Relaxed surfaces of Cr3Pd13 (I4/mmm)

Miller indices refer to the conventional cell with roughly a = 5.5 Å, c = 15.6 Å. A slab's termination, or an adsorbate's site, needn't be the most stable one. Unless it was free, the lattice is the bulk crystal's, which may come from another functional.

A (102) slab with H added as an adsorbate (12 Cr, 1 H and 52 Pd atoms, net moment 0.2 μB), relaxed in RPBE with the first 32 atoms held:
65
Lattice="5.5942 0 0 0 19.4033 0 0 0 21.1801" pbc="T T F"
Pd 0 1.6 5.922
Pd 1.411 4.03 5.903
Pd 4.183 4.03 5.903
Pd 2.797 6.416 5.883
Pd 1.376 8.856 5.902
Pd 4.219 8.856 5.902
Pd 2.797 11.312 5.914
Pd 1.407 13.782 5.95
Pd 4.188 13.782 5.95
Pd 2.797 16.159 5.913
Pd 1.398 18.58 5.906
Pd 4.196 18.58 5.906
Cr 0 6.47 6.012
Pd 0 11.288 5.951
Cr 0 16.151 6.03
Cr 2.797 1.597 6.058
Cr 2.797 4.818 8.112
Cr 0 9.695 8.133
Pd 1.399 2.453 8.243
Pd 4.195 2.453 8.243
Pd 0 4.834 8.195
Pd 1.4 7.254 8.165
Pd 4.194 7.254 8.165
Pd 2.797 9.702 8.185
Pd 1.392 12.142 8.226
Pd 4.202 12.142 8.226
Pd 0 14.54 8.234
Cr 2.797 14.592 8.172
Pd 1.415 16.961 8.229
Pd 4.179 16.961 8.229
Pd 0 19.4 8.204
Pd 2.797 19.395 8.25
Pd 1.399 5.628 10.447
Pd 4.195 5.628 10.447
Pd 0 8.091 10.449
Pd 1.397 0.824 10.516
Pd 4.197 0.824 10.516
Pd 2.797 3.247 10.487
Pd 2.797 8.084 10.489
Pd 1.381 10.518 10.459
Pd 4.213 10.518 10.459
Cr 0 12.889 10.512
Pd 2.797 12.941 10.451
Pd 1.405 15.341 10.456
Pd 4.189 15.341 10.456
Pd 0 17.781 10.499
Cr 0 3.261 10.568
Cr 2.797 17.788 10.551
Cr 0 6.458 12.629
Cr 2.797 1.598 12.672
Cr 2.797 11.338 12.655
Pd 1.392 13.705 12.74
Pd 4.203 13.705 12.74
Pd 2.797 16.19 12.737
Pd 0 1.645 12.806
Pd 1.386 4.031 12.78
Pd 4.208 4.031 12.78
Pd 2.797 6.454 12.814
Pd 1.387 8.907 12.828
Pd 4.207 8.907 12.828
Pd 0 11.329 12.765
Pd 0 16.168 12.776
Pd 1.422 18.619 12.787
Pd 4.172 18.619 12.787
H 2.797 8.08 13.64

A (102) slab with H added as an adsorbate (12 Cr, 1 H and 52 Pd atoms, net moment 0.1 μB), relaxed in RPBE with the first 32 atoms held:
65
Lattice="5.5942 0 0 0 19.4033 0 0 0 21.1801" pbc="T T F"
Pd 0 1.6 5.922
Pd 1.411 4.03 5.903
Pd 4.183 4.03 5.903
Pd 2.797 6.416 5.883
Pd 1.376 8.856 5.902
Pd 4.219 8.856 5.902
Pd 2.797 11.312 5.914
Pd 1.407 13.782 5.95
Pd 4.188 13.782 5.95
Pd 2.797 16.159 5.913
Pd 1.398 18.58 5.906
Pd 4.196 18.58 5.906
Cr 0 6.47 6.012
Pd 0 11.288 5.951
Cr 0 16.151 6.03
Cr 2.797 1.597 6.058
Cr 2.797 4.818 8.112
Cr 0 9.695 8.133
Pd 1.399 2.453 8.243
Pd 4.195 2.453 8.243
Pd 0 4.834 8.195
Pd 1.4 7.254 8.165
Pd 4.194 7.254 8.165
Pd 2.797 9.702 8.185
Pd 1.392 12.142 8.226
Pd 4.202 12.142 8.226
Pd 0 14.54 8.234
Cr 2.797 14.592 8.172
Pd 1.415 16.961 8.229
Pd 4.179 16.961 8.229
Pd 0 19.4 8.204
Pd 2.797 19.395 8.25
Pd 1.4 5.626 10.438
Pd 4.196 5.626 10.439
Pd 0.001 8.087 10.436
Pd 2.794 12.947 10.448
Pd 1.393 0.827 10.514
Pd 4.191 0.815 10.524
Pd 2.798 3.244 10.49
Pd 2.798 8.082 10.479
Pd 1.383 10.521 10.452
Pd 4.213 10.522 10.453
Cr 5.592 12.89 10.513
Pd 1.403 15.35 10.472
Pd 4.187 15.344 10.466
Pd 0.007 17.781 10.507
Cr 5.593 3.26 10.569
Cr 2.797 17.79 10.556
Cr 0.001 6.471 12.627
Cr 2.791 1.611 12.675
Cr 2.802 11.312 12.655
Pd 1.388 13.682 12.736
Pd 4.202 13.668 12.741
Pd 5.591 1.665 12.796
Pd 1.384 4.049 12.786
Pd 4.204 4.044 12.786
Pd 2.797 6.471 12.763
Pd 1.403 8.892 12.783
Pd 4.198 8.887 12.783
Pd 0.004 11.304 12.776
Pd 0.023 16.145 12.814
Pd 2.789 16.164 12.779
Pd 1.441 18.646 12.791
Pd 4.2 18.628 12.811
H 4.198 16.969 13.59

A (102) slab with H added as an adsorbate (12 Cr, 1 H and 52 Pd atoms, net moment 0.1 μB), relaxed in RPBE with the first 32 atoms held:
65
Lattice="5.5942 0 0 0 19.4033 0 0 0 21.1801" pbc="T T F"
Pd 0 1.6 5.922
Pd 1.411 4.03 5.903
Pd 4.183 4.03 5.903
Pd 2.797 6.416 5.883
Pd 1.376 8.856 5.902
Pd 4.219 8.856 5.902
Pd 2.797 11.312 5.914
Pd 1.407 13.782 5.95
Pd 4.188 13.782 5.95
Pd 2.797 16.159 5.913
Pd 1.398 18.58 5.906
Pd 4.196 18.58 5.906
Cr 0 6.47 6.012
Pd 0 11.288 5.951
Cr 0 16.151 6.03
Cr 2.797 1.597 6.058
Cr 2.797 4.818 8.112
Cr 0 9.695 8.133
Pd 1.399 2.453 8.243
Pd 4.195 2.453 8.243
Pd 0 4.834 8.195
Pd 1.4 7.254 8.165
Pd 4.194 7.254 8.165
Pd 2.797 9.702 8.185
Pd 1.392 12.142 8.226
Pd 4.202 12.142 8.226
Pd 0 14.54 8.234
Cr 2.797 14.592 8.172
Pd 1.415 16.961 8.229
Pd 4.179 16.961 8.229
Pd 0 19.4 8.204
Pd 2.797 19.395 8.25
Pd 1.399 5.625 10.439
Pd 4.195 5.625 10.439
Pd 0 8.087 10.436
Pd 2.797 12.947 10.447
Pd 1.396 0.819 10.521
Pd 4.198 0.819 10.521
Pd 2.797 3.241 10.491
Pd 2.797 8.082 10.479
Pd 1.382 10.522 10.453
Pd 4.212 10.522 10.453
Cr 0 12.891 10.513
Pd 1.408 15.346 10.461
Pd 4.186 15.346 10.461
Pd 0 17.786 10.514
Cr 0 3.259 10.57
Cr 2.797 17.788 10.559
Cr 0 6.472 12.627
Cr 2.797 1.613 12.668
Cr 2.797 11.321 12.654
Pd 1.393 13.686 12.735
Pd 4.202 13.686 12.735
Pd 0 1.661 12.796
Pd 1.386 4.047 12.786
Pd 4.208 4.047 12.786
Pd 2.797 6.473 12.762
Pd 1.4 8.892 12.782
Pd 4.195 8.892 12.782
Pd 0 11.311 12.776
Pd 0 16.139 12.767
Pd 2.797 16.164 12.799
Pd 1.406 18.631 12.837
Pd 4.188 18.631 12.837
H 2.797 17.777 13.649

A (102) slab (12 Cr and 52 Pd atoms), relaxed in RPBE with the first 32 atoms held:
64
Lattice="5.5942 0 0 0 19.4033 0 0 0 21.1801" pbc="T T F"
Pd 0 1.6 5.922
Pd 1.411 4.03 5.903
Pd 4.183 4.03 5.903
Pd 2.797 6.416 5.883
Pd 1.376 8.856 5.902
Pd 4.219 8.856 5.902
Pd 2.797 11.312 5.914
Pd 1.407 13.782 5.95
Pd 4.188 13.782 5.95
Pd 2.797 16.159 5.913
Pd 1.398 18.58 5.906
Pd 4.196 18.58 5.906
Cr 0 6.47 6.012
Pd 0 11.288 5.951
Cr 0 16.151 6.03
Cr 2.797 1.597 6.058
Cr 2.797 4.818 8.112
Cr 0 9.695 8.133
Pd 1.399 2.453 8.243
Pd 4.195 2.453 8.243
Pd 0 4.834 8.195
Pd 1.4 7.254 8.165
Pd 4.194 7.254 8.165
Pd 2.797 9.702 8.185
Pd 1.392 12.142 8.226
Pd 4.202 12.142 8.226
Pd 0 14.54 8.234
Cr 2.797 14.592 8.172
Pd 1.415 16.961 8.229
Pd 4.179 16.961 8.229
Pd 0 19.4 8.204
Pd 2.797 19.395 8.25
Pd 1.398 5.627 10.44
Pd 4.196 5.627 10.44
Pd 0 8.089 10.438
Pd 1.397 0.825 10.517
Pd 4.197 0.825 10.517
Pd 2.797 3.246 10.491
Pd 2.797 8.084 10.483
Pd 1.382 10.523 10.455
Pd 4.212 10.523 10.455
Cr 0 12.893 10.515
Pd 2.797 12.945 10.451
Pd 1.405 15.342 10.458
Pd 4.189 15.342 10.458
Pd 0 17.781 10.5
Cr 0 3.26 10.571
Cr 2.797 17.788 10.554
Cr 0 6.474 12.628
Cr 2.797 1.601 12.677
Cr 2.797 11.32 12.66
Pd 1.391 13.697 12.743
Pd 4.203 13.697 12.743
Pd 2.797 16.185 12.742
Pd 0 1.654 12.807
Pd 1.387 4.04 12.79
Pd 4.208 4.04 12.79
Pd 2.797 6.468 12.771
Pd 1.397 8.898 12.791
Pd 4.197 8.898 12.791
Pd 0 11.319 12.78
Pd 0 16.165 12.779
Pd 1.422 18.62 12.789
Pd 4.173 18.62 12.789
